Relaxed structures from a DFT study of SiH4 adsorbed on bare amorphous InGaZnO4

They can include metastable forms and reference structures, such as a clean host or a free molecule. Learned potentials proposed many of the starting structures, and made any amorphous part.

A slab (Ga12H10In12O51SiZn12), relaxed in r2SCAN+rVV10 with the first 49 atoms held:
98
Lattice="10.829 0 0 0.3179 10.7511 0 0 0 28" pbc="T T F"
H 6.159 1.301 5.038
H 9.985 6.903 5
O 6.706 1.677 5.732
H 1.831 8.44 5.737
O 10.09 6.826 5.95
H 6.772 5.285 6.134
O 8.868 9.608 6.05
O 2.513 8.651 6.381
H 3.297 10.146 6.561
Zn 3.717 7.121 6.902
Zn 6.086 3.032 7.03
O 6.423 4.947 6.963
O 2.601 5.678 7.016
In 7.698 0.346 7.124
Zn 0.766 6.134 7.088
Ga 9.493 8.29 7.071
O 3.888 10.652 7.162
O 5.386 7.717 7.442
O 4.489 2.702 8.114
O 0.259 7.92 8.051
O 1.716 3.176 8.243
Zn 1.709 9.127 8.236
Ga 4.83 9.322 8.173
O 7.258 2.042 8.269
In 2.622 1.39 8.402
H 9.552 5.044 8.396
O 10.501 5.272 8.447
O 8.415 7.617 8.45
O 6.345 10.305 8.376
In 3.377 4.463 8.578
In 6.727 6.307 8.645
O 9.246 10.389 8.787
O 0.994 0.127 8.881
O 3.435 8.629 9.243
In 5.629 1.426 9.6
O 8.09 4.944 9.619
O 4.987 5.459 9.582
Ga 10.218 0.599 9.681
O 9.913 2.411 9.734
Zn 8.079 2.971 9.749
In 10.23 7.105 9.838
In 7.68 9.351 9.783
In 0.573 3.853 9.89
O 3.678 0.929 10.12
O 2.184 5.177 10.183
Zn 4.381 7.154 10.381
O 6.287 7.765 10.385
O 6.467 2.804 10.964
Zn 2.419 8.977 10.968
O 0.601 8.447 10.927
O 6.555 0.062 11.009
O 10.434 5.536 11.197
O 8.813 8.292 11.223
Zn 5.696 4.553 11.293
O 1.489 2.449 11.426
Ga 8.708 4.981 11.419
O 9.966 0.293 11.504
Ga 2.929 1.266 11.806
O 3.238 7.319 11.919
Ga 7.116 7.501 12.091
Ga 10.233 9.273 12.072
In 2.372 5.396 12.229
O 7.174 5.661 12.176
O 9.048 3.417 12.319
O 2.895 10.248 12.297
O 4.268 4.584 12.603
In 6.442 1.205 12.67
In 10.644 1.967 12.653
O 4.374 1.696 12.884
O 5.794 8.36 13.258
Zn 3.876 8.496 13.361
O 8.323 7.825 13.603
Ga 4.705 3.293 13.846
O 1.243 4.738 13.841
O 10.745 9.568 13.805
O 6.549 2.935 13.924
O 1.4 1.492 14.013
Ga 8.303 3.353 14.042
Zn 1.857 10.385 13.997
O 7.502 10.711 14.244
O 9.359 1.886 14.363
Ga 7.08 8.996 14.403
O 2.541 8.732 14.715
Zn 0.789 8.125 14.847
O 8.883 4.921 14.871
Ga 8.675 6.753 15.005
Zn 9.065 0.151 15.076
In 1.974 3.055 15.226
Ga 10.806 5.036 15.204
O 3.92 3.345 15.438
O 10.452 6.846 15.522
O 7.389 7.826 15.963
H 9.544 10.032 16.343
O 0.529 3.837 16.385
Si 7.163 8.133 17.6
H 6.65 9.515 17.708
H 6.174 7.162 18.116
H 8.457 7.97 18.295

A slab (Ga12H10In12O51SiZn12), relaxed in r2SCAN+rVV10 with the first 49 atoms held:
98
Lattice="10.829 0 0 0.3179 10.7511 0 0 0 28" pbc="T T F"
H 6.159 1.301 5.038
H 9.985 6.903 5
O 6.706 1.677 5.732
H 1.831 8.44 5.737
O 10.09 6.826 5.95
H 6.772 5.285 6.134
O 8.868 9.608 6.05
O 2.513 8.651 6.381
H 3.297 10.146 6.561
Zn 3.717 7.121 6.902
Zn 6.086 3.032 7.03
O 6.423 4.947 6.963
O 2.601 5.678 7.016
In 7.698 0.346 7.124
Zn 0.766 6.134 7.088
Ga 9.493 8.29 7.071
O 3.888 10.652 7.162
O 5.386 7.717 7.442
O 4.489 2.702 8.114
O 0.259 7.92 8.051
O 1.716 3.176 8.243
Zn 1.709 9.127 8.236
Ga 4.83 9.322 8.173
O 7.258 2.042 8.269
In 2.622 1.39 8.402
H 9.552 5.044 8.396
O 10.501 5.272 8.447
O 8.415 7.617 8.45
O 6.345 10.305 8.376
In 3.377 4.463 8.578
In 6.727 6.307 8.645
O 9.246 10.389 8.787
O 0.994 0.127 8.881
O 3.435 8.629 9.243
In 5.629 1.426 9.6
O 8.09 4.944 9.619
O 4.987 5.459 9.582
Ga 10.218 0.599 9.681
O 9.913 2.411 9.734
Zn 8.079 2.971 9.749
In 10.23 7.105 9.838
In 7.68 9.351 9.783
In 0.573 3.853 9.89
O 3.678 0.929 10.12
O 2.184 5.177 10.183
Zn 4.381 7.154 10.381
O 6.287 7.765 10.385
O 6.467 2.804 10.964
Zn 2.419 8.977 10.968
O 6.563 0.067 11.002
O 0.611 8.412 10.991
O 10.432 5.526 11.191
O 8.832 8.293 11.18
Zn 5.693 4.553 11.287
O 1.504 2.467 11.413
Ga 8.696 5.002 11.42
O 9.988 0.286 11.526
Ga 2.926 1.267 11.798
O 3.234 7.313 11.917
Ga 7.116 7.511 12.118
Ga 10.209 9.25 12.078
In 2.371 5.393 12.225
O 7.15 5.659 12.16
O 9.027 3.418 12.299
O 2.874 10.259 12.29
In 10.655 2.028 12.621
O 4.261 4.566 12.601
In 6.404 1.169 12.677
O 4.357 1.683 12.896
O 5.787 8.383 13.244
Zn 3.895 8.482 13.352
O 8.354 7.813 13.551
Ga 4.705 3.286 13.849
O 1.219 4.723 13.819
O 6.545 2.889 13.935
O 10.68 9.588 13.861
O 1.382 1.502 14
Ga 8.283 3.388 14.024
Zn 1.88 10.408 14.002
O 7.477 10.621 14.214
O 9.391 1.942 14.37
Ga 7.039 8.875 14.525
Zn 9.024 0.093 14.593
O 2.513 8.734 14.665
O 8.858 4.944 14.843
Zn 0.819 8.046 14.804
Ga 8.592 6.804 15.095
In 1.96 3.083 15.206
Ga 10.75 5.041 15.168
O 3.908 3.33 15.435
O 10.448 6.846 15.484
O 7.42 7.863 15.995
O 0.488 3.837 16.351
H 9.504 10.599 16.431
H 0.426 1.027 16.684
H 9.088 2.139 17.242
Si 9.901 0.916 17.264
H 9.963 0.289 18.603

A slab (Ga12H10In12O51SiZn12), relaxed in r2SCAN+rVV10 with the first 49 atoms held:
98
Lattice="10.829 0 0 0.3179 10.7511 0 0 0 28" pbc="T T F"
H 6.159 1.301 5.038
H 9.985 6.903 5
O 6.706 1.677 5.732
H 1.831 8.44 5.737
O 10.09 6.826 5.95
H 6.772 5.285 6.134
O 8.868 9.608 6.05
O 2.513 8.651 6.381
H 3.297 10.146 6.561
Zn 3.717 7.121 6.902
Zn 6.086 3.032 7.03
O 6.423 4.947 6.963
O 2.601 5.678 7.016
In 7.698 0.346 7.124
Zn 0.766 6.134 7.088
Ga 9.493 8.29 7.071
O 3.888 10.652 7.162
O 5.386 7.717 7.442
O 4.489 2.702 8.114
O 0.259 7.92 8.051
O 1.716 3.176 8.243
Zn 1.709 9.127 8.236
Ga 4.83 9.322 8.173
O 7.258 2.042 8.269
In 2.622 1.39 8.402
H 9.552 5.044 8.396
O 10.501 5.272 8.447
O 8.415 7.617 8.45
O 6.345 10.305 8.376
In 3.377 4.463 8.578
In 6.727 6.307 8.645
O 9.246 10.389 8.787
O 0.994 0.127 8.881
O 3.435 8.629 9.243
In 5.629 1.426 9.6
O 8.09 4.944 9.619
O 4.987 5.459 9.582
Ga 10.218 0.599 9.681
O 9.913 2.411 9.734
Zn 8.079 2.971 9.749
In 10.23 7.105 9.838
In 7.68 9.351 9.783
In 0.573 3.853 9.89
O 3.678 0.929 10.12
O 2.184 5.177 10.183
Zn 4.381 7.154 10.381
O 6.287 7.765 10.385
O 6.467 2.804 10.964
Zn 2.419 8.977 10.968
O 6.552 0.067 11.007
O 0.619 8.418 10.972
O 10.408 5.526 11.178
O 8.839 8.322 11.184
Zn 5.693 4.551 11.284
O 1.552 2.445 11.369
Ga 8.683 4.99 11.419
O 10.046 0.343 11.566
Ga 2.938 1.248 11.798
O 3.238 7.286 11.934
Ga 10.236 9.296 12.043
Ga 7.137 7.506 12.116
In 2.383 5.339 12.219
O 7.14 5.654 12.16
O 8.987 3.404 12.311
O 2.932 10.229 12.282
O 4.263 4.547 12.588
In 6.383 1.183 12.674
In 10.793 2.253 12.718
O 4.339 1.655 12.942
O 5.854 8.389 13.275
Zn 3.956 8.474 13.335
O 0.987 4.431 13.476
O 8.407 7.743 13.539
Ga 4.6 3.279 13.875
O 10.705 9.556 13.856
Zn 1.88 10.369 13.948
O 1.421 1.463 14.04
O 6.483 2.885 13.977
Ga 8.227 3.371 14.028
O 7.568 10.621 14.17
Zn 9.119 0.189 14.354
O 9.45 2.027 14.447
Ga 7.163 8.864 14.521
O 2.57 8.725 14.65
Zn 0.894 8.019 14.77
O 8.904 4.887 14.865
Ga 10.822 4.943 14.877
Ga 8.696 6.765 15.091
O 3.685 3.503 15.371
O 10.586 6.721 15.357
In 2.109 2.364 15.796
O 7.59 7.88 16.006
O 0.555 3.892 16.296
H 1.864 1.298 17.119
H 9.577 2.601 17.619
Si 10.499 3.758 17.699
H 9.722 5.008 17.875
H 0.61 3.574 18.826

A slab (Ga12H10In12O51SiZn12), relaxed in r2SCAN+rVV10 with the first 49 atoms held:
98
Lattice="10.829 0 0 0.3179 10.7511 0 0 0 28" pbc="T T F"
H 6.159 1.301 5.038
H 9.985 6.903 5
O 6.706 1.677 5.732
H 1.831 8.44 5.737
O 10.09 6.826 5.95
H 6.772 5.285 6.134
O 8.868 9.608 6.05
O 2.513 8.651 6.381
H 3.297 10.146 6.561
Zn 3.717 7.121 6.902
Zn 6.086 3.032 7.03
O 6.423 4.947 6.963
O 2.601 5.678 7.016
In 7.698 0.346 7.124
Zn 0.766 6.134 7.088
Ga 9.493 8.29 7.071
O 3.888 10.652 7.162
O 5.386 7.717 7.442
O 4.489 2.702 8.114
O 0.259 7.92 8.051
O 1.716 3.176 8.243
Zn 1.709 9.127 8.236
Ga 4.83 9.322 8.173
O 7.258 2.042 8.269
In 2.622 1.39 8.402
H 9.552 5.044 8.396
O 10.501 5.272 8.447
O 8.415 7.617 8.45
O 6.345 10.305 8.376
In 3.377 4.463 8.578
In 6.727 6.307 8.645
O 9.246 10.389 8.787
O 0.994 0.127 8.881
O 3.435 8.629 9.243
In 5.629 1.426 9.6
O 8.09 4.944 9.619
O 4.987 5.459 9.582
Ga 10.218 0.599 9.681
O 9.913 2.411 9.734
Zn 8.079 2.971 9.749
In 10.23 7.105 9.838
In 7.68 9.351 9.783
In 0.573 3.853 9.89
O 3.678 0.929 10.12
O 2.184 5.177 10.183
Zn 4.381 7.154 10.381
O 6.287 7.765 10.385
O 6.467 2.804 10.964
Zn 2.419 8.977 10.968
O 6.561 0.067 11.003
O 0.611 8.415 10.984
O 10.433 5.526 11.19
O 8.832 8.293 11.18
Zn 5.692 4.553 11.288
O 1.504 2.47 11.43
Ga 8.697 5.001 11.42
O 9.987 0.289 11.526
Ga 2.926 1.268 11.794
O 3.231 7.311 11.914
Ga 7.116 7.51 12.117
Ga 10.211 9.252 12.074
In 2.365 5.391 12.226
O 7.15 5.658 12.159
O 9.028 3.42 12.303
O 2.864 10.265 12.289
In 10.652 2.026 12.634
O 4.258 4.569 12.601
In 6.401 1.172 12.677
O 4.352 1.684 12.898
O 5.784 8.377 13.244
Zn 3.894 8.466 13.356
O 8.348 7.812 13.553
Ga 4.7 3.289 13.849
O 1.216 4.728 13.823
O 6.54 2.894 13.931
O 10.675 9.585 13.855
O 1.353 1.495 14.041
Ga 8.278 3.39 14.027
Zn 1.885 10.405 14.006
O 7.468 10.621 14.213
O 9.375 1.938 14.371
Ga 7.035 8.874 14.525
Zn 9.017 0.098 14.577
O 2.514 8.726 14.662
O 8.856 4.948 14.843
Zn 0.813 8.054 14.81
Ga 8.589 6.806 15.098
In 1.956 3.09 15.214
Ga 10.747 5.045 15.174
O 3.905 3.33 15.436
O 10.443 6.852 15.494
O 7.421 7.869 15.999
O 0.49 3.847 16.36
H 9.407 10.478 16.418
H 0.949 10.26 16.681
Si 10.256 0.116 17.31
H 10.353 1.587 17.363
H 10.287 10.219 18.605

A slab (Ga12H10In12O51SiZn12), relaxed in r2SCAN+rVV10 with the first 49 atoms held:
98
Lattice="10.829 0 0 0.3179 10.7511 0 0 0 28" pbc="T T F"
H 6.159 1.301 5.038
H 9.985 6.903 5
O 6.706 1.677 5.732
H 1.831 8.44 5.737
O 10.09 6.826 5.95
H 6.772 5.285 6.134
O 8.868 9.608 6.05
O 2.513 8.651 6.381
H 3.297 10.146 6.561
Zn 3.717 7.121 6.902
Zn 6.086 3.032 7.03
O 6.423 4.947 6.963
O 2.601 5.678 7.016
In 7.698 0.346 7.124
Zn 0.766 6.134 7.088
Ga 9.493 8.29 7.071
O 3.888 10.652 7.162
O 5.386 7.717 7.442
O 4.489 2.702 8.114
O 0.259 7.92 8.051
O 1.716 3.176 8.243
Zn 1.709 9.127 8.236
Ga 4.83 9.322 8.173
O 7.258 2.042 8.269
In 2.622 1.39 8.402
H 9.552 5.044 8.396
O 10.501 5.272 8.447
O 8.415 7.617 8.45
O 6.345 10.305 8.376
In 3.377 4.463 8.578
In 6.727 6.307 8.645
O 9.246 10.389 8.787
O 0.994 0.127 8.881
O 3.435 8.629 9.243
In 5.629 1.426 9.6
O 8.09 4.944 9.619
O 4.987 5.459 9.582
Ga 10.218 0.599 9.681
O 9.913 2.411 9.734
Zn 8.079 2.971 9.749
In 10.23 7.105 9.838
In 7.68 9.351 9.783
In 0.573 3.853 9.89
O 3.678 0.929 10.12
O 2.184 5.177 10.183
Zn 4.381 7.154 10.381
O 6.287 7.765 10.385
O 6.467 2.804 10.964
Zn 2.419 8.977 10.968
O 0.578 8.465 10.92
O 6.588 0.092 10.964
O 10.427 5.548 11.202
Zn 5.729 4.58 11.296
O 1.523 2.498 11.415
Ga 8.693 5.014 11.432
O 8.765 8.31 11.362
O 10.005 0.317 11.534
Ga 2.922 1.275 11.797
O 3.184 7.304 11.89
Ga 10.23 9.29 12.053
O 9.005 3.374 12.224
In 2.389 5.362 12.219
O 7.179 5.727 12.185
Ga 7.074 7.586 12.2
O 2.806 10.282 12.282
In 6.369 1.226 12.614
In 10.692 2.07 12.625
O 4.293 4.597 12.6
O 4.332 1.722 12.901
O 5.675 8.547 13.067
Zn 3.815 8.472 13.331
O 1.257 4.674 13.798
O 6.541 2.92 13.905
Ga 4.714 3.329 13.866
O 10.651 9.548 13.854
O 1.389 1.503 14.024
Ga 8.291 3.326 13.974
O 7.975 7.884 13.972
Zn 1.865 10.414 14.026
O 7.456 10.677 14.068
Zn 8.975 0.084 14.339
O 9.41 1.907 14.343
O 8.971 4.883 14.63
Ga 6.636 9.097 14.573
O 2.467 8.724 14.662
Zn 0.786 8.022 14.821
Ga 10.792 5.017 15.13
H 5.517 5.687 15.111
Ga 8.544 6.634 15.152
In 1.984 3.058 15.258
O 3.929 3.345 15.459
O 10.405 6.819 15.455
H 5.95 9.081 15.938
O 0.523 3.865 16.361
Si 6.098 5.608 16.496
O 7.432 6.556 16.549
H 6.439 4.189 16.763
H 5.086 6.09 17.462
